Relaxed structures from a DFT study of Al(CH3CH(CH2)CH3)3Cl adsorbed on Al-terminated θ-CuAl2(001)

They can include metastable forms and reference structures, such as a clean host or a free molecule. Learned potentials proposed many of the starting structures, and made any amorphous part.

A slab (Al81C12ClCu30H27), relaxed in rev-vdW-DF2 with the first 60 atoms held:
151
Lattice="13.5152 0 0 0 13.5152 0 0 0 27.5" pbc="T T F"
Al 2.275 0.068 6
Al 5.474 0.428 6
Al 13.447 2.275 6
Al 3.131 2.635 6
Al 7.681 2.771 6
Al 10.88 3.131 6
Al 5.338 4.978 6
Al 8.537 5.338 6
Al 13.087 5.474 6
Al 2.771 5.834 6
Al 10.744 7.681 6
Al 0.428 8.041 6
Al 4.978 8.177 6
Al 8.177 8.537 6
Al 2.635 10.384 6
Al 5.834 10.744 6
Al 10.384 10.88 6
Al 0.068 11.24 6
Al 8.041 13.087 6
Al 11.24 13.447 6
Cu 0 0 7.218
Cu 9.461 1.352 7.218
Cu 5.406 2.703 7.218
Cu 1.352 4.055 7.218
Cu 10.812 5.406 7.218
Cu 6.758 6.758 7.218
Cu 2.703 8.109 7.218
Cu 12.164 9.461 7.218
Cu 8.109 10.812 7.218
Cu 4.055 12.164 7.218
Al 3.987 0.924 8.435
Al 7.186 1.284 8.435
Al 11.736 1.419 8.435
Al 1.419 1.779 8.435
Al 9.393 3.627 8.435
Al 12.591 3.987 8.435
Al 3.627 4.122 8.435
Al 6.826 4.482 8.435
Al 1.284 6.33 8.435
Al 4.482 6.69 8.435
Al 9.033 6.826 8.435
Al 12.232 7.186 8.435
Al 6.69 9.033 8.435
Al 9.889 9.393 8.435
Al 0.924 9.529 8.435
Al 4.122 9.889 8.435
Al 12.096 11.736 8.435
Al 1.779 12.096 8.435
Al 6.33 12.232 8.435
Al 9.529 12.591 8.435
Cu 0 0 9.653
Cu 9.461 1.352 9.653
Cu 5.406 2.703 9.653
Cu 1.352 4.055 9.653
Cu 10.812 5.406 9.653
Cu 6.758 6.758 9.653
Cu 2.703 8.109 9.653
Cu 12.164 9.461 9.653
Cu 8.109 10.812 9.653
Cu 4.055 12.164 9.653
Al 2.282 0.095 10.809
Al 5.492 0.42 10.804
Al 13.435 2.289 10.809
Al 3.129 2.631 10.817
Al 7.691 2.795 10.807
Al 10.898 3.13 10.814
Al 5.303 5.003 10.777
Al 8.53 5.327 10.807
Al 13.104 5.499 10.798
Al 2.781 5.84 10.824
Al 10.739 7.683 10.82
Al 0.435 8.018 10.8
Al 8.203 8.526 10.8
Al 2.62 10.381 10.81
Al 5.82 10.701 10.789
Al 10.397 10.902 10.805
Al 0.091 11.231 10.803
Al 8.026 13.096 10.809
Al 11.238 13.439 10.815
Al 4.97 8.156 10.857
Cu 0.003 0.006 12.123
Cu 9.464 1.362 12.13
Cu 5.417 2.698 12.11
Cu 1.371 4.075 12.13
Cu 10.82 5.412 12.124
Cu 6.741 6.768 12.129
Cu 12.165 9.458 12.118
Cu 8.123 10.822 12.114
Cu 4.046 12.174 12.118
Cu 2.73 8.085 12.159
Al 3.716 4.256 13.003
Al 12.364 7.155 13.03
Al 3.944 0.948 13.08
Al 7.169 1.225 13.072
Al 11.762 1.491 13.076
Al 1.459 1.781 13.088
Al 9.328 3.661 13.076
Al 12.605 3.974 13.084
Al 6.836 4.49 13.072
Al 9.034 6.852 13.093
Al 6.667 9.071 13.061
Al 9.874 9.337 13.071
Al 0.932 9.546 13.08
Al 4.179 9.903 13.071
Al 12.072 11.74 13.082
Al 1.756 12.036 13.07
Al 6.33 12.25 13.077
Al 9.589 12.584 13.074
Al 1.34 6.315 13.218
Al 4.541 6.755 13.33
H 2.219 5.341 15.081
H 13.218 5.268 15.252
H 1.596 7.048 15.363
Cl 4.817 7.184 15.631
H 6.162 2.942 15.657
H 3.819 3.715 15.792
C 1.673 6.019 15.779
H 2.423 9.026 15.912
H 6.124 4.672 16.113
C 0.311 5.447 16.178
H 1.04 3.388 16.264
H 4.337 1.37 16.403
C 5.858 3.655 16.443
H 12.902 7.401 16.483
H 2.4 10.699 16.507
C 4.364 3.534 16.751
C 2.259 9.647 16.809
C 0.435 4.086 16.867
H 12.958 3.633 17.015
C 13.024 6.443 17.016
H 1.205 9.527 17.116
C 4.031 2.099 17.174
H 12.021 6.049 17.243
Al 3.168 6.3 17.155
H 2.951 1.973 17.347
H 6.453 3.434 17.345
H 4.24 9.33 17.554
C 3.931 4.582 17.801
H 0.915 4.18 17.853
C 3.208 9.26 17.947
H 0.016 6.655 17.97
H 4.555 1.845 18.11
H 3.143 4.149 18.448
C 2.974 7.815 18.43
H 4.776 4.781 18.486
H 3.297 11.294 18.761
H 1.958 7.758 18.874
C 3.082 10.266 19.096
H 3.662 7.61 19.273
H 2.06 10.253 19.51
H 3.776 10.022 19.914

A slab (Al81C12ClCu30H27), relaxed in rev-vdW-DF2 with the first 60 atoms held:
151
Lattice="13.5152 0 0 0 13.5152 0 0 0 27.5" pbc="T T F"
Al 2.275 0.068 6
Al 5.474 0.428 6
Al 13.447 2.275 6
Al 3.131 2.635 6
Al 7.681 2.771 6
Al 10.88 3.131 6
Al 5.338 4.978 6
Al 8.537 5.338 6
Al 13.087 5.474 6
Al 2.771 5.834 6
Al 10.744 7.681 6
Al 0.428 8.041 6
Al 4.978 8.177 6
Al 8.177 8.537 6
Al 2.635 10.384 6
Al 5.834 10.744 6
Al 10.384 10.88 6
Al 0.068 11.24 6
Al 8.041 13.087 6
Al 11.24 13.447 6
Cu 0 0 7.218
Cu 9.461 1.352 7.218
Cu 5.406 2.703 7.218
Cu 1.352 4.055 7.218
Cu 10.812 5.406 7.218
Cu 6.758 6.758 7.218
Cu 2.703 8.109 7.218
Cu 12.164 9.461 7.218
Cu 8.109 10.812 7.218
Cu 4.055 12.164 7.218
Al 3.987 0.924 8.435
Al 7.186 1.284 8.435
Al 11.736 1.419 8.435
Al 1.419 1.779 8.435
Al 9.393 3.627 8.435
Al 12.591 3.987 8.435
Al 3.627 4.122 8.435
Al 6.826 4.482 8.435
Al 1.284 6.33 8.435
Al 4.482 6.69 8.435
Al 9.033 6.826 8.435
Al 12.232 7.186 8.435
Al 6.69 9.033 8.435
Al 9.889 9.393 8.435
Al 0.924 9.529 8.435
Al 4.122 9.889 8.435
Al 12.096 11.736 8.435
Al 1.779 12.096 8.435
Al 6.33 12.232 8.435
Al 9.529 12.591 8.435
Cu 0 0 9.653
Cu 9.461 1.352 9.653
Cu 5.406 2.703 9.653
Cu 1.352 4.055 9.653
Cu 10.812 5.406 9.653
Cu 6.758 6.758 9.653
Cu 2.703 8.109 9.653
Cu 12.164 9.461 9.653
Cu 8.109 10.812 9.653
Cu 4.055 12.164 9.653
Al 2.276 0.107 10.773
Al 5.477 0.427 10.815
Al 3.118 2.632 10.832
Al 7.676 2.786 10.81
Al 10.917 3.119 10.792
Al 5.306 4.983 10.804
Al 8.524 5.315 10.804
Al 13.102 5.489 10.806
Al 2.783 5.819 10.806
Al 10.727 7.69 10.811
Al 0.424 8.026 10.821
Al 4.977 8.181 10.816
Al 8.19 8.529 10.81
Al 2.609 10.396 10.801
Al 5.825 10.716 10.801
Al 10.392 10.895 10.811
Al 0.082 11.244 10.813
Al 8.011 13.094 10.806
Al 11.232 13.428 10.803
Al 13.466 2.273 10.857
Cu 13.511 0.022 12.13
Cu 9.439 1.349 12.117
Cu 5.375 2.703 12.13
Cu 10.8 5.416 12.115
Cu 6.746 6.75 12.121
Cu 2.692 8.115 12.124
Cu 12.171 9.46 12.131
Cu 8.106 10.81 12.123
Cu 4.053 12.152 12.106
Cu 1.359 4.02 12.153
Al 3.816 0.926 12.996
Al 4.438 6.598 13.048
Al 7.153 1.246 13.086
Al 11.712 1.481 13.055
Al 9.344 3.639 13.072
Al 12.556 3.967 13.072
Al 6.846 4.463 13.083
Al 1.269 6.318 13.099
Al 9.027 6.862 13.081
Al 12.298 7.16 13.072
Al 6.639 9.041 13.079
Al 9.876 9.344 13.077
Al 0.954 9.63 13.072
Al 4.157 9.878 13.075
Al 12.063 11.751 13.09
Al 1.785 12.13 13.105
Al 6.334 12.273 13.076
Al 9.574 12.577 13.073
Al 3.607 4.112 13.206
Al 1.327 1.78 13.319
H 3.875 2.836 14.925
H 5.502 4.678 15.312
H 2.891 4.293 15.473
Cl 0.772 1.926 15.595
H 2.28 12.801 15.638
C 3.683 3.568 15.749
H 4.448 11.545 15.76
H 4.428 0.483 16.088
H 6.152 2.399 16.149
C 4.977 4.245 16.203
H 3.07 10.532 16.283
C 3.667 11.427 16.53
C 2.795 12.684 16.623
H 1.014 4.741 16.719
H 4.033 6.16 16.653
C 5.952 3.244 16.829
C 3.636 0.433 16.865
Al 2.731 2.213 16.955
H 6.914 3.725 17.065
C 4.691 5.42 17.138
H 5.623 5.929 17.428
H 4.175 11.239 17.491
H 1.115 11.588 17.491
C 1.705 12.498 17.68
H 1.01 13.351 17.705
H 4.19 0.298 17.818
H 5.546 2.827 17.767
C 0.768 4.963 17.77
H 13.35 5.549 17.774
H 13.362 3.062 18.125
H 4.188 5.078 18.056
H 1.568 5.606 18.175
C 0.626 3.686 18.605
C 1.932 2.87 18.651
H 2.158 12.404 18.681
H 2.702 3.474 19.176
H 1.777 1.987 19.301
C 0.132 4.032 20.014
H 12.688 4.575 19.988
H 0.867 4.671 20.533
H 13.509 3.124 20.62

A slab (Al81C12ClCu30H27), relaxed in rev-vdW-DF2 with the first 60 atoms held:
151
Lattice="13.5152 0 0 0 13.5152 0 0 0 27.5" pbc="T T F"
Al 2.275 0.068 6
Al 5.474 0.428 6
Al 13.447 2.275 6
Al 3.131 2.635 6
Al 7.681 2.771 6
Al 10.88 3.131 6
Al 5.338 4.978 6
Al 8.537 5.338 6
Al 13.087 5.474 6
Al 2.771 5.834 6
Al 10.744 7.681 6
Al 0.428 8.041 6
Al 4.978 8.177 6
Al 8.177 8.537 6
Al 2.635 10.384 6
Al 5.834 10.744 6
Al 10.384 10.88 6
Al 0.068 11.24 6
Al 8.041 13.087 6
Al 11.24 13.447 6
Cu 0 0 7.218
Cu 9.461 1.352 7.218
Cu 5.406 2.703 7.218
Cu 1.352 4.055 7.218
Cu 10.812 5.406 7.218
Cu 6.758 6.758 7.218
Cu 2.703 8.109 7.218
Cu 12.164 9.461 7.218
Cu 8.109 10.812 7.218
Cu 4.055 12.164 7.218
Al 3.987 0.924 8.435
Al 7.186 1.284 8.435
Al 11.736 1.419 8.435
Al 1.419 1.779 8.435
Al 9.393 3.627 8.435
Al 12.591 3.987 8.435
Al 3.627 4.122 8.435
Al 6.826 4.482 8.435
Al 1.284 6.33 8.435
Al 4.482 6.69 8.435
Al 9.033 6.826 8.435
Al 12.232 7.186 8.435
Al 6.69 9.033 8.435
Al 9.889 9.393 8.435
Al 0.924 9.529 8.435
Al 4.122 9.889 8.435
Al 12.096 11.736 8.435
Al 1.779 12.096 8.435
Al 6.33 12.232 8.435
Al 9.529 12.591 8.435
Cu 0 0 9.653
Cu 9.461 1.352 9.653
Cu 5.406 2.703 9.653
Cu 1.352 4.055 9.653
Cu 10.812 5.406 9.653
Cu 6.758 6.758 9.653
Cu 2.703 8.109 9.653
Cu 12.164 9.461 9.653
Cu 8.109 10.812 9.653
Cu 4.055 12.164 9.653
Al 2.276 0.073 10.819
Al 5.504 0.418 10.8
Al 13.433 2.27 10.811
Al 3.123 2.606 10.798
Al 7.692 2.785 10.809
Al 10.904 3.118 10.806
Al 5.324 4.985 10.81
Al 8.528 5.322 10.811
Al 13.1 5.512 10.788
Al 2.792 5.825 10.8
Al 10.729 7.695 10.806
Al 4.976 8.195 10.815
Al 8.193 8.534 10.816
Al 2.597 10.383 10.774
Al 5.823 10.724 10.805
Al 10.404 10.894 10.804
Al 0.072 11.224 10.818
Al 8.039 13.085 10.822
Al 11.239 13.418 10.803
Al 0.433 8.06 10.856
Cu 9.47 1.337 12.125
Cu 5.413 2.703 12.119
Cu 1.352 4.037 12.112
Cu 10.802 5.396 12.117
Cu 6.754 6.768 12.13
Cu 2.686 8.107 12.128
Cu 8.106 10.81 12.123
Cu 4.058 12.169 12.109
Cu 0.005 13.485 12.135
Cu 12.2 9.46 12.155
Al 1.761 11.906 12.987
Al 9.651 12.54 13.039
Al 3.944 0.942 13.061
Al 7.176 1.23 13.077
Al 11.758 1.442 13.087
Al 1.458 1.758 13.085
Al 9.355 3.622 13.082
Al 12.58 3.942 13.072
Al 3.637 4.154 13.075
Al 6.875 4.473 13.077
Al 1.231 6.305 13.055
Al 4.462 6.644 13.083
Al 9.052 6.892 13.069
Al 12.262 7.141 13.065
Al 6.603 9.066 13.074
Al 9.893 9.376 13.087
Al 4.101 9.898 13.101
Al 6.332 12.263 13.087
Al 12.144 11.705 13.214
Al 0.923 9.419 13.335
H 13.427 11.92 15.111
H 11.906 10.935 15.377
H 11.507 13.51 15.36
Cl 0.905 8.84 15.598
H 3.698 13.056 15.732
C 12.599 11.687 15.82
H 1.927 12.878 15.771
H 11.675 8.265 15.878
H 3.033 10.677 16.143
C 11.859 12.953 16.266
H 0.133 0.687 16.428
C 2.843 12.797 16.381
H 10.212 7.45 16.485
H 9.924 11.964 16.493
C 11.194 7.854 16.781
C 12.771 0.401 17.03
C 3.01 11.402 16.984
H 5.198 11.538 17.008
H 11.818 7.013 17.129
C 10.602 12.615 17.069
H 2.777 0.048 17.172
Al 0.075 10.499 17.16
H 10.049 0.014 17.334
H 12.228 1.321 17.295
H 10.474 9.755 17.45
C 4.365 11.305 17.695
C 11.049 8.913 17.879
C 1.837 11.042 17.915
H 10.858 12.089 18.003
H 13.142 13.46 17.963
H 4.529 10.294 18.097
C 12.414 9.441 18.361
H 2.128 10.162 18.523
H 4.413 12.013 18.538
H 9.233 7.999 18.705
H 13.007 8.586 18.747
H 1.704 11.86 18.651
C 10.224 8.346 19.04
H 12.249 10.083 19.252
H 10.746 7.489 19.498
H 10.073 9.102 19.825

A slab (Al81C12ClCu30H27), relaxed in rev-vdW-DF2 with the first 60 atoms held:
151
Lattice="13.5152 0 0 0 13.5152 0 0 0 27.5" pbc="T T F"
Al 2.275 0.068 6
Al 5.474 0.428 6
Al 13.447 2.275 6
Al 3.131 2.635 6
Al 7.681 2.771 6
Al 10.88 3.131 6
Al 5.338 4.978 6
Al 8.537 5.338 6
Al 13.087 5.474 6
Al 2.771 5.834 6
Al 10.744 7.681 6
Al 0.428 8.041 6
Al 4.978 8.177 6
Al 8.177 8.537 6
Al 2.635 10.384 6
Al 5.834 10.744 6
Al 10.384 10.88 6
Al 0.068 11.24 6
Al 8.041 13.087 6
Al 11.24 13.447 6
Cu 0 0 7.218
Cu 9.461 1.352 7.218
Cu 5.406 2.703 7.218
Cu 1.352 4.055 7.218
Cu 10.812 5.406 7.218
Cu 6.758 6.758 7.218
Cu 2.703 8.109 7.218
Cu 12.164 9.461 7.218
Cu 8.109 10.812 7.218
Cu 4.055 12.164 7.218
Al 3.987 0.924 8.435
Al 7.186 1.284 8.435
Al 11.736 1.419 8.435
Al 1.419 1.779 8.435
Al 9.393 3.627 8.435
Al 12.591 3.987 8.435
Al 3.627 4.122 8.435
Al 6.826 4.482 8.435
Al 1.284 6.33 8.435
Al 4.482 6.69 8.435
Al 9.033 6.826 8.435
Al 12.232 7.186 8.435
Al 6.69 9.033 8.435
Al 9.889 9.393 8.435
Al 0.924 9.529 8.435
Al 4.122 9.889 8.435
Al 12.096 11.736 8.435
Al 1.779 12.096 8.435
Al 6.33 12.232 8.435
Al 9.529 12.591 8.435
Cu 0 0 9.653
Cu 9.461 1.352 9.653
Cu 5.406 2.703 9.653
Cu 1.352 4.055 9.653
Cu 10.812 5.406 9.653
Cu 6.758 6.758 9.653
Cu 2.703 8.109 9.653
Cu 12.164 9.461 9.653
Cu 8.109 10.812 9.653
Cu 4.055 12.164 9.653
Al 2.282 0.096 10.811
Al 5.492 0.42 10.806
Al 13.434 2.289 10.809
Al 3.13 2.632 10.817
Al 7.69 2.794 10.81
Al 10.897 3.129 10.814
Al 5.306 5.001 10.779
Al 8.527 5.327 10.809
Al 13.103 5.501 10.798
Al 2.783 5.839 10.827
Al 10.738 7.684 10.818
Al 0.434 8.021 10.803
Al 8.202 8.527 10.801
Al 2.617 10.381 10.809
Al 5.819 10.702 10.785
Al 10.398 10.904 10.805
Al 0.09 11.232 10.806
Al 8.026 13.097 10.81
Al 11.239 13.441 10.817
Al 4.97 8.158 10.857
Cu 0.004 0.007 12.125
Cu 9.463 1.363 12.131
Cu 5.418 2.696 12.112
Cu 1.37 4.074 12.127
Cu 10.816 5.411 12.123
Cu 6.74 6.77 12.13
Cu 12.166 9.463 12.118
Cu 8.124 10.822 12.113
Cu 4.045 12.175 12.116
Cu 2.725 8.084 12.155
Al 3.716 4.25 13.007
Al 12.345 7.162 13.031
Al 3.946 0.946 13.087
Al 7.169 1.223 13.076
Al 11.762 1.494 13.078
Al 1.461 1.783 13.088
Al 9.324 3.662 13.077
Al 12.604 3.976 13.082
Al 6.829 4.493 13.083
Al 9.035 6.856 13.092
Al 6.659 9.078 13.055
Al 9.876 9.34 13.071
Al 0.933 9.54 13.095
Al 4.171 9.906 13.07
Al 12.07 11.743 13.085
Al 1.757 12.034 13.072
Al 6.328 12.246 13.079
Al 9.587 12.585 13.076
Al 1.32 6.317 13.203
Al 4.532 6.752 13.313
H 2.255 5.408 15.04
H 13.235 5.165 15.188
H 1.482 7.061 15.309
Cl 4.771 7.266 15.596
C 1.638 6.039 15.722
H 6.092 3.114 15.884
H 3.751 3.864 16.02
H 2.088 8.986 16.038
H 1.192 3.351 16.116
C 0.327 5.357 16.115
H 6.053 4.871 16.21
H 3.148 11.187 16.202
H 12.779 7.226 16.491
C 5.803 3.882 16.622
H 4.339 9.928 16.628
H 4.314 1.588 16.809
C 0.556 3.987 16.754
H 0.693 10.879 16.772
H 13.115 3.464 16.907
C 3.397 10.404 16.94
C 4.317 3.772 16.976
C 12.976 6.263 16.991
Al 3.07 6.506 17.113
C 2.263 9.382 17.065
H 12.008 5.788 17.211
C 4.017 2.373 17.525
H 6.422 3.73 17.522
H 0.127 9.37 17.536
C 0.966 10.081 17.484
H 2.945 2.246 17.739
H 1.053 4.083 17.732
C 3.885 4.898 17.949
H 13.475 6.48 17.949
H 3.572 10.901 17.909
C 2.643 8.22 18.023
H 4.569 2.204 18.464
H 1.081 10.537 18.48
H 4.741 5.179 18.59
H 3.125 4.505 18.652
H 1.8 8.015 18.71
H 3.474 8.534 18.68
